Relaxed surfaces of Tl2Si2O5 (Fm-3m)

Miller indices refer to the conventional cell with roughly a = 14.5 Å. A slab's termination, or an adsorbate's site, needn't be the most stable one. Unless it was free, the lattice is the bulk crystal's, which may come from another functional.

A (100) slab (40 O, 16 Si and 16 Tl atoms), relaxed in r2SCAN:
72
Lattice="10.1956 0 0 0 10.1956 0 0 0 26.5939" pbc="T T F"
O 3.605 0 7.422
O 6.591 0 7.422
Tl 5.098 1.863 7.407
O 0 3.605 7.422
Tl 1.863 5.098 7.407
Tl 8.333 5.098 7.407
O 0 6.591 7.422
Tl 5.098 8.333 7.407
O 1.333 1.333 7.792
O 8.863 1.333 7.792
O 1.333 8.863 7.792
O 8.863 8.863 7.792
Si 2.192 0 8.168
Si 8.004 0 8.168
Si 0 2.192 8.168
Si 0 8.004 8.168
O 2.441 0 9.78
O 7.754 0 9.78
O 0 2.441 9.78
O 0 7.754 9.78
Si 2.18 0 11.374
Si 8.015 0 11.374
Si 0 2.18 11.374
Si 0 8.015 11.374
O 1.326 1.326 11.779
O 8.87 1.326 11.779
O 1.326 8.87 11.779
O 8.87 8.87 11.779
Tl 5.098 1.941 11.908
Tl 1.941 5.098 11.908
Tl 8.255 5.098 11.908
Tl 5.098 8.255 11.908
O 3.552 0 12.199
O 6.643 0 12.199
O 0 3.552 12.199
O 0 6.643 12.199
O 5.098 1.546 14.395
O 1.546 5.098 14.395
O 8.65 5.098 14.395
O 5.098 8.65 14.395
Tl 3.157 0 14.686
Tl 7.039 0 14.686
Tl 0 3.157 14.686
Tl 0 7.039 14.686
O 3.772 3.772 14.815
O 6.423 3.772 14.815
O 3.772 6.423 14.815
O 6.423 6.423 14.815
Si 5.098 2.918 15.22
Si 2.918 5.098 15.22
Si 7.278 5.098 15.22
Si 5.098 7.278 15.22
O 5.098 2.656 16.814
O 2.656 5.098 16.814
O 7.539 5.098 16.814
O 5.098 7.539 16.814
Si 5.098 2.906 18.426
Si 2.906 5.098 18.426
Si 7.289 5.098 18.426
Si 5.098 7.289 18.426
O 3.765 3.765 18.802
O 6.431 3.765 18.802
O 3.765 6.431 18.802
O 6.431 6.431 18.802
Tl 3.235 0 19.187
Tl 6.961 0 19.187
O 5.098 1.493 19.172
Tl 0 3.235 19.187
O 1.493 5.098 19.172
O 8.703 5.098 19.172
Tl 0 6.961 19.187
O 5.098 8.703 19.172
